Relaxed structures from a DFT study of Ru(C2H5)Cp(CO)2 adsorbed on Ru(0001) precovered with 3.1 C2H5 per nm²

They can include metastable forms and reference structures, such as a clean host or a free molecule. Learned potentials proposed many of the starting structures, and made any amorphous part.

A slab (C19H35O2Ru101), relaxed in rev-vdW-DF2 with the first 50 atoms held:
157
Lattice="13.5531 0 0 -6.7765 11.7373 0 0 0 25" pbc="T T F"
Ru 0 1.565 6
Ru 2.711 1.565 6
Ru 5.421 1.565 6
Ru 8.132 1.565 6
Ru 10.842 1.565 6
Ru -1.355 3.912 6
Ru 1.355 3.912 6
Ru 4.066 3.912 6
Ru 6.777 3.912 6
Ru 9.487 3.912 6
Ru -2.711 6.26 6
Ru 0 6.26 6
Ru 2.711 6.26 6
Ru 5.421 6.26 6
Ru 8.132 6.26 6
Ru -4.066 8.607 6
Ru -1.355 8.607 6
Ru 1.355 8.607 6
Ru 4.066 8.607 6
Ru 6.776 8.607 6
Ru -5.421 10.955 6
Ru -2.711 10.955 6
Ru 0 10.955 6
Ru 2.711 10.955 6
Ru 5.421 10.955 6
Ru 1.355 0.782 8.138
Ru 4.066 0.782 8.138
Ru 6.777 0.782 8.138
Ru 9.487 0.782 8.138
Ru 12.198 0.782 8.138
Ru 0 3.13 8.138
Ru 2.711 3.13 8.138
Ru 5.421 3.13 8.138
Ru 8.132 3.13 8.138
Ru 10.843 3.13 8.138
Ru -1.355 5.477 8.138
Ru 1.355 5.477 8.138
Ru 4.066 5.477 8.138
Ru 6.777 5.477 8.138
Ru 9.487 5.477 8.138
Ru -2.711 7.825 8.138
Ru 0 7.825 8.138
Ru 2.711 7.825 8.138
Ru 5.421 7.825 8.138
Ru 8.132 7.825 8.138
Ru -4.066 10.172 8.138
Ru -1.355 10.172 8.138
Ru 1.355 10.172 8.138
Ru 4.066 10.172 8.138
Ru 6.777 10.172 8.138
Ru 6.785 3.912 10.239
Ru 6.779 8.616 10.246
Ru -0.002 1.562 10.253
Ru 2.706 1.565 10.293
Ru 5.422 1.565 10.262
Ru 8.115 1.572 10.27
Ru 10.852 1.56 10.273
Ru -1.35 3.905 10.275
Ru 1.349 3.897 10.297
Ru 4.052 3.915 10.274
Ru 9.484 3.918 10.271
Ru -2.714 6.267 10.282
Ru 0.001 6.264 10.251
Ru 2.707 6.259 10.274
Ru 5.429 6.257 10.276
Ru 8.125 6.261 10.28
Ru -4.065 8.626 10.271
Ru -1.354 8.589 10.28
Ru 1.338 8.592 10.285
Ru 4.076 8.615 10.274
Ru -5.425 10.961 10.259
Ru -2.717 10.959 10.286
Ru 0.006 10.974 10.288
Ru 2.717 10.958 10.277
Ru 5.425 10.955 10.263
Ru 4.036 0.74 12.331
Ru 1.36 0.76 12.333
Ru 9.511 0.774 12.349
Ru 10.816 3.145 12.311
Ru 1.349 5.487 12.331
Ru 4.082 5.489 12.321
Ru 6.805 5.466 12.346
Ru 9.488 5.46 12.318
Ru 2.738 7.842 12.326
Ru 8.083 7.815 12.322
Ru -1.321 10.166 12.344
Ru 1.392 10.157 12.323
Ru 4.102 10.193 12.318
Ru 6.763 10.161 12.311
Ru 6.739 0.776 12.427
Ru 12.218 0.785 12.391
Ru 2.695 3.111 12.362
Ru 5.388 3.107 12.406
Ru -0.026 3.199 12.38
Ru 8.105 3.179 12.405
Ru -1.369 5.449 12.357
Ru -2.79 7.83 12.36
Ru 5.357 7.815 12.385
Ru -0.018 7.888 12.38
Ru -4.063 10.143 12.419
C 7.934 1.622 13.896
C 4.177 7.242 14.12
C 4.68 2.992 14.212
C -0.384 4.344 14.22
H 3.051 7.52 14.187
H -1.228 5.139 14.27
H 4.131 6.122 14.334
H -2.955 8.204 14.281
C -0.304 8.943 14.251
C -3.694 9.093 14.279
H -1.024 9.837 14.294
O 8.951 1.062 14.422
H 1.451 5.664 14.351
C 12.142 0.794 14.548
H 7.994 7.907 14.498
H 1.583 10.125 14.525
O 3.578 3.025 14.737
H 7.055 6.021 14.678
H 11.594 1.707 14.847
Ru 6.637 2.942 14.836
H -0.847 3.54 14.818
H -0.872 8.175 14.808
H 4.712 11.688 14.833
H -3.127 9.842 14.858
H 5.578 0.43 14.986
H 0.605 1.535 14.998
C 0.822 4.935 14.95
C 0.94 9.361 15.034
H -6.31 11.507 14.993
H 9.227 4.467 15.086
C -4.908 8.615 15.07
H 1.583 8.493 15.23
C -0.068 0.699 15.26
H 1.513 4.152 15.286
H 4.657 9.019 15.28
C 7.109 5.167 15.36
C 4.755 7.926 15.374
H 7.996 9.457 15.35
H 5.821 7.705 15.511
C 8.269 4.357 15.594
C 5.827 1.131 15.799
H 0.514 5.553 15.816
H -4.617 8.065 15.985
H 0.675 9.822 15.999
C 6.071 4.703 16.219
H 4.876 1.45 16.252
H 5.056 5.089 16.272
H 4.221 7.61 16.29
H 7.727 0.246 16.418
H -0.185 0.704 16.362
C 7.95 3.397 16.599
C 6.73 0.467 16.823
H 8.625 2.65 17.005
C 6.582 3.615 16.977
H -0.496 11.25 17.155
H 6.866 1.073 17.731
H 6.026 3.061 17.727

A slab (C19H35O2Ru101), relaxed in rev-vdW-DF2 with the first 50 atoms held:
157
Lattice="13.5531 0 0 -6.7765 11.7373 0 0 0 25" pbc="T T F"
Ru 0 1.565 6
Ru 2.711 1.565 6
Ru 5.421 1.565 6
Ru 8.132 1.565 6
Ru 10.842 1.565 6
Ru -1.355 3.912 6
Ru 1.355 3.912 6
Ru 4.066 3.912 6
Ru 6.777 3.912 6
Ru 9.487 3.912 6
Ru -2.711 6.26 6
Ru 0 6.26 6
Ru 2.711 6.26 6
Ru 5.421 6.26 6
Ru 8.132 6.26 6
Ru -4.066 8.607 6
Ru -1.355 8.607 6
Ru 1.355 8.607 6
Ru 4.066 8.607 6
Ru 6.776 8.607 6
Ru -5.421 10.955 6
Ru -2.711 10.955 6
Ru 0 10.955 6
Ru 2.711 10.955 6
Ru 5.421 10.955 6
Ru 1.355 0.782 8.138
Ru 4.066 0.782 8.138
Ru 6.777 0.782 8.138
Ru 9.487 0.782 8.138
Ru 12.198 0.782 8.138
Ru 0 3.13 8.138
Ru 2.711 3.13 8.138
Ru 5.421 3.13 8.138
Ru 8.132 3.13 8.138
Ru 10.843 3.13 8.138
Ru -1.355 5.477 8.138
Ru 1.355 5.477 8.138
Ru 4.066 5.477 8.138
Ru 6.777 5.477 8.138
Ru 9.487 5.477 8.138
Ru -2.711 7.825 8.138
Ru 0 7.825 8.138
Ru 2.711 7.825 8.138
Ru 5.421 7.825 8.138
Ru 8.132 7.825 8.138
Ru -4.066 10.172 8.138
Ru -1.355 10.172 8.138
Ru 1.355 10.172 8.138
Ru 4.066 10.172 8.138
Ru 6.777 10.172 8.138
Ru 9.483 3.905 10.244
Ru 2.705 1.543 10.28
Ru 0.016 1.555 10.3
Ru 5.426 1.56 10.279
Ru 8.135 1.563 10.276
Ru 10.842 1.562 10.261
Ru -1.361 3.91 10.274
Ru 1.344 3.921 10.27
Ru 4.06 3.914 10.254
Ru 6.797 3.919 10.272
Ru -2.71 6.247 10.27
Ru 8.143 6.243 10.253
Ru -0.001 6.26 10.256
Ru 2.697 6.258 10.273
Ru 5.428 6.256 10.268
Ru -4.066 8.617 10.261
Ru -1.359 8.618 10.287
Ru 1.355 8.598 10.282
Ru 4.044 8.595 10.264
Ru 6.775 8.607 10.269
Ru -5.401 10.963 10.28
Ru -2.723 10.963 10.258
Ru -0.01 10.961 10.27
Ru 2.705 10.968 10.274
Ru 5.415 10.973 10.288
Ru 6.779 0.781 12.323
Ru -0.004 3.128 12.315
Ru 5.462 3.111 12.304
Ru 2.7 3.183 12.313
Ru 8.126 3.154 12.315
Ru 4.113 5.492 12.326
Ru -2.726 7.823 12.328
Ru 5.441 7.829 12.288
Ru 8.122 7.777 12.317
Ru 4.046 10.13 12.337
Ru -1.363 10.192 12.335
Ru 1.302 10.193 12.309
Ru 6.736 10.154 12.337
Ru 4.115 0.79 12.43
Ru 9.477 0.813 12.443
Ru 12.192 0.806 12.364
Ru 10.834 3.156 12.361
Ru -1.354 5.444 12.357
Ru 1.323 5.499 12.426
Ru 6.708 5.451 12.39
Ru 9.477 5.526 12.376
Ru 0.001 7.849 12.358
Ru 2.742 7.897 12.392
Ru -4.066 10.141 12.435
Ru 1.343 0.794 12.506
C 2.863 1.694 13.897
C -5.395 10.647 13.961
C 10.837 1.614 14.072
C -0.027 6.253 14.064
C 9.455 6.855 14.092
H -3.204 7.577 14.232
H 8.56 7.569 14.242
H 4.042 9.783 14.231
H 8.894 0.446 14.338
H 11.833 1.134 14.347
H 1.965 5.15 14.277
C 5.581 5.307 14.251
H 4.444 5.535 14.258
H -1.044 5.829 14.345
C 3.353 8.842 14.26
H 10.985 2.703 14.363
O 2.864 2.858 14.414
H -0.101 7.347 14.363
H 5.429 3.1 14.513
O 7.148 10.085 14.465
H 4.051 8.12 14.729
H -1.439 9.71 14.729
H 5.961 6.182 14.812
H 1.519 9.93 14.81
Ru -3.902 11.662 14.823
C 9.721 0.996 14.914
C 1.06 5.537 14.867
H 0.505 1.259 15.016
C 5.758 4.02 15.058
C 2.237 9.205 15.244
H 5.824 0.575 15.257
H 6.815 3.861 15.315
H 0.669 4.635 15.356
H 8.57 5.33 15.374
H 10.344 5.327 15.381
C 9.457 5.977 15.358
C -2.022 10.348 15.402
H 9.173 1.767 15.475
H 1.65 8.318 15.521
H 10.115 0.225 15.592
H 1.531 6.205 15.604
C -1.743 11.716 15.709
C 1.104 0.829 15.831
H 5.151 4.024 15.984
H -3.603 8.948 16.172
H 2.636 9.648 16.176
C -3.138 9.93 16.188
H -6.219 11.696 16.219
H 9.453 6.589 16.28
H 1.959 2.709 16.536
C 4.077 0.421 16.661
C 1.334 1.882 16.9
C -3.566 11.041 16.958
H 4.027 1.411 17.104
H 0.358 2.314 17.192
H -4.384 11.038 17.672
H 1.785 1.483 17.821

A slab (C19H35O2Ru101), relaxed in rev-vdW-DF2 with the first 50 atoms held:
157
Lattice="13.5531 0 0 -6.7765 11.7373 0 0 0 30" pbc="T T F"
Ru 0 1.565 6
Ru 2.711 1.565 6
Ru 5.421 1.565 6
Ru 8.132 1.565 6
Ru 10.842 1.565 6
Ru -1.355 3.912 6
Ru 1.355 3.912 6
Ru 4.066 3.912 6
Ru 6.777 3.912 6
Ru 9.487 3.912 6
Ru -2.711 6.26 6
Ru 0 6.26 6
Ru 2.711 6.26 6
Ru 5.421 6.26 6
Ru 8.132 6.26 6
Ru -4.066 8.607 6
Ru -1.355 8.607 6
Ru 1.355 8.607 6
Ru 4.066 8.607 6
Ru 6.776 8.607 6
Ru -5.421 10.955 6
Ru -2.711 10.955 6
Ru 0 10.955 6
Ru 2.711 10.955 6
Ru 5.421 10.955 6
Ru 1.355 0.782 8.138
Ru 4.066 0.782 8.138
Ru 6.777 0.782 8.138
Ru 9.487 0.782 8.138
Ru 12.198 0.782 8.138
Ru 0 3.13 8.138
Ru 2.711 3.13 8.138
Ru 5.421 3.13 8.138
Ru 8.132 3.13 8.138
Ru 10.843 3.13 8.138
Ru -1.355 5.477 8.138
Ru 1.355 5.477 8.138
Ru 4.066 5.477 8.138
Ru 6.777 5.477 8.138
Ru 9.487 5.477 8.138
Ru -2.711 7.825 8.138
Ru 0 7.825 8.138
Ru 2.711 7.825 8.138
Ru 5.421 7.825 8.138
Ru 8.132 7.825 8.138
Ru -4.066 10.172 8.138
Ru -1.355 10.172 8.138
Ru 1.355 10.172 8.138
Ru 4.066 10.172 8.138
Ru 6.777 10.172 8.138
Ru 0.001 1.564 10.278
Ru 2.72 1.558 10.275
Ru 5.413 1.556 10.275
Ru 8.137 1.581 10.259
Ru 10.829 1.569 10.255
Ru -1.361 3.906 10.267
Ru 1.349 3.92 10.271
Ru 4.067 3.913 10.28
Ru 6.793 3.917 10.281
Ru 9.496 3.901 10.258
Ru -2.709 6.269 10.274
Ru -0.001 6.265 10.263
Ru 2.698 6.256 10.269
Ru 5.425 6.26 10.275
Ru 8.126 6.256 10.283
Ru -4.062 8.604 10.283
Ru -1.361 8.606 10.28
Ru 1.347 8.609 10.279
Ru 4.073 8.594 10.282
Ru 6.767 8.606 10.277
Ru 5.432 10.949 10.267
Ru -5.425 10.951 10.283
Ru -2.709 10.959 10.27
Ru -0.004 10.956 10.276
Ru 2.704 10.973 10.268
Ru 1.373 0.785 12.343
Ru 4.048 0.762 12.34
Ru 12.246 0.803 12.328
Ru 0.036 3.103 12.319
Ru 2.7 3.081 12.318
Ru 5.407 3.132 12.332
Ru 6.784 5.477 12.329
Ru 9.464 5.481 12.339
Ru -0.012 7.848 12.331
Ru 8.153 7.842 12.335
Ru -2.711 7.851 12.338
Ru 2.684 7.852 12.328
Ru -4.055 10.174 12.338
Ru -1.357 10.152 12.345
Ru 1.313 10.154 12.314
Ru 4.03 10.195 12.337
Ru 6.816 10.184 12.339
Ru 9.564 0.737 12.379
Ru 6.796 0.79 12.36
Ru 8.084 3.078 12.394
Ru 10.868 3.197 12.389
Ru -1.347 5.452 12.358
Ru 1.415 5.475 12.392
Ru 4.033 5.489 12.36
Ru 5.468 7.848 12.397
C 7.326 2.177 14.232
C -2.252 4.303 14.225
H -1.437 5.138 14.249
C 3.437 11.539 14.242
H 7.023 1.055 14.266
H 3.707 5.413 14.261
C 2.546 5.533 14.254
H 3.771 10.429 14.252
H 5.288 3.103 14.434
H 9.435 5.549 14.418
C 5.754 8.134 14.521
H 12.208 0.737 14.565
H 2.53 7.733 14.556
H 5.925 9.207 14.739
H 8.269 2.132 14.807
H -1.722 3.53 14.809
H 2.256 4.619 14.8
H 7.871 7.608 14.783
H 2.473 11.446 14.777
C 6.247 2.934 15.003
C 10.108 4.857 15.003
H 6.754 6.231 14.964
H 4.778 7.878 14.965
C 11.236 0.556 15.091
C 2.249 6.784 15.08
C 6.866 7.314 15.162
H 6.601 3.929 15.31
H 1.174 6.87 15.297
H 10.849 1.541 15.388
H 9.46 4.048 15.369
H 5.911 2.379 15.898
H -3.127 5.481 15.858
H 2.81 6.8 16.033
H 4.731 11.732 16.004
H 6.892 7.448 16.263
H -4.757 8.741 17.298
H -2.851 10.573 17.802
C -4.169 8.816 18.21
C -3.167 9.782 18.476
C -4.274 7.955 19.359
H 8.613 7.103 19.462
O 5.727 10.098 19.51
C 6.868 10.094 19.724
C -2.639 9.527 19.791
Ru -4.851 10.071 20.01
C 1.935 0.182 20.182
O 1.955 1.34 20.266
C -3.317 8.392 20.317
H -1.84 10.08 20.279
H -3.156 7.953 21.299
C -5.262 9.956 22.133
H 8.079 8.893 22.325
H 7.372 10.512 22.363
H -3.178 9.916 22.818
H -3.918 11.525 22.843
C -4.119 10.455 23.005
H -4.357 10.327 24.076
